Relaxed surfaces of Y3GaO (Cmcm)

Miller indices refer to the conventional cell with roughly a = 3.7 Å, b = 12.3 Å, c = 9.5 Å. A slab's termination, or an adsorbate's site, needn't be the most stable one. Unless it was free, the lattice is the bulk crystal's, which may come from another functional.

A (010) slab with C added as an adsorbate (CGa8O8Y24), relaxed in RPBE with the first 28 atoms held:
41
Lattice="7.4281 0 0 0 9.4963 0 0 0 27.7213" pbc="T T F"
O 0 4.913 6.837
Y 0 7.122 6.838
O 0 9.332 6.837
Y 3.714 7.122 7.327
Y 1.753 0.501 7.907
Y 5.675 0.501 7.907
Y 1.753 4.247 7.907
Y 5.675 4.247 7.907
Ga 1.648 7.122 9.431
Ga 5.78 7.122 9.431
Ga 0 2.374 9.6
Ga 3.714 2.374 9.554
Y 3.714 5.284 10.878
Y 3.714 8.961 10.878
Y 0 5.192 11.128
Y 0 9.053 11.128
Y 1.866 2.374 11.956
Y 5.562 2.374 11.956
O 1.857 0 12.611
O 5.571 0 12.611
O 1.857 4.748 12.611
O 5.571 4.748 12.611
Y 1.848 7.122 13.265
Y 5.58 7.122 13.265
Y 3.714 0.444 14.093
Y 3.714 4.305 14.093
Y 0 0.535 14.344
Y 0 4.213 14.344
Ga 0.001 7.122 15.592
Ga 3.716 7.119 15.622
Ga 2.062 2.375 15.728
Ga 5.366 2.374 15.727
Y 1.879 5.379 17.434
Y 5.555 5.379 17.437
Y 1.879 8.855 17.437
Y 5.553 8.855 17.437
C 0.003 7.119 17.683
Y 0.001 2.369 17.777
Y 3.715 2.368 18.278
O 3.716 0.148 18.388
O 3.717 4.592 18.387

A (010) slab with C added as an adsorbate (CGa8O8Y24), relaxed in RPBE with the first 28 atoms held:
41
Lattice="7.4281 0 0 0 9.4963 0 0 0 27.7213" pbc="T T F"
O 0 4.913 6.837
Y 0 7.122 6.838
O 0 9.332 6.837
Y 3.714 7.122 7.327
Y 1.753 0.501 7.907
Y 5.675 0.501 7.907
Y 1.753 4.247 7.907
Y 5.675 4.247 7.907
Ga 1.648 7.122 9.431
Ga 5.78 7.122 9.431
Ga 0 2.374 9.6
Ga 3.714 2.374 9.554
Y 3.714 5.284 10.878
Y 3.714 8.961 10.878
Y 0 5.192 11.128
Y 0 9.053 11.128
Y 1.866 2.374 11.956
Y 5.562 2.374 11.956
O 1.857 0 12.611
O 5.571 0 12.611
O 1.857 4.748 12.611
O 5.571 4.748 12.611
Y 1.848 7.122 13.265
Y 5.58 7.122 13.265
Y 3.714 0.444 14.093
Y 3.714 4.305 14.093
Y 0 0.535 14.344
Y 0 4.213 14.344
Ga 3.714 7.067 15.62
Ga 0 7.052 15.652
Ga 2.046 2.391 15.76
Ga 5.383 2.391 15.76
Y 1.979 5.234 17.275
Y 5.449 5.234 17.275
Y 1.904 8.962 17.423
Y 5.524 8.962 17.423
Y 0 2.417 18.042
C 0 0.309 18.27
Y 3.714 2.362 18.295
O 3.714 0.201 18.41
O 3.714 4.574 18.382

A (010) slab with O added as an adsorbate (Ga8O9Y24), relaxed in RPBE with the first 28 atoms held:
41
Lattice="7.4281 0 0 0 9.4963 0 0 0 27.7213" pbc="T T F"
O 0 4.913 6.837
Y 0 7.122 6.838
O 0 9.332 6.837
Y 3.714 7.122 7.327
Y 1.753 0.501 7.907
Y 5.675 0.501 7.907
Y 1.753 4.247 7.907
Y 5.675 4.247 7.907
Ga 1.648 7.122 9.431
Ga 5.78 7.122 9.431
Ga 0 2.374 9.6
Ga 3.714 2.374 9.554
Y 3.714 5.284 10.878
Y 3.714 8.961 10.878
Y 0 5.192 11.128
Y 0 9.053 11.128
Y 1.866 2.374 11.956
Y 5.562 2.374 11.956
O 1.857 0 12.611
O 5.571 0 12.611
O 1.857 4.748 12.611
O 5.571 4.748 12.611
Y 1.848 7.122 13.265
Y 5.58 7.122 13.265
Y 3.714 0.444 14.093
Y 3.714 4.305 14.093
Y 0 0.535 14.344
Y 0 4.213 14.344
Ga 3.714 7.097 15.638
Ga 0 7.087 15.675
Ga 2.033 2.378 15.809
Ga 5.395 2.378 15.809
Y 1.959 5.258 17.33
Y 5.47 5.258 17.33
Y 1.891 8.996 17.402
Y 5.537 8.996 17.402
Y 0 2.341 18.015
O 0 0.245 18.283
O 3.714 0.191 18.395
Y 3.714 2.4 18.352
O 3.714 4.599 18.386
